Relaxed surfaces of BaSr3Ge2 (P21/m)

Miller indices refer to the conventional cell with roughly a = 8.4 Å, b = 5.2 Å, c = 9.6 Å, beta = 90.5°. A slab's termination, or an adsorbate's site, needn't be the most stable one. Unless it was free, the lattice is the bulk crystal's, which may come from another functional.

A (100) slab (2 Ba, 4 Ge and 6 Sr atoms), relaxed in RPBE:
12
Lattice="5.3097 0 0 0 9.8423 0 0 0 23.9866" pbc="T T F"
Ba 1.327 2.955 8.191
Sr 1.327 8.752 8.821
Ge 3.982 1.041 9.627
Ge 1.327 5.895 10.042
Sr 3.982 4.31 10.712
Sr 3.982 8.176 11.762
Sr 1.327 1.666 12.224
Sr 1.327 5.532 13.275
Ge 3.982 3.947 13.944
Ge 1.327 8.802 14.36
Sr 3.982 1.09 15.166
Ba 3.982 6.887 15.796
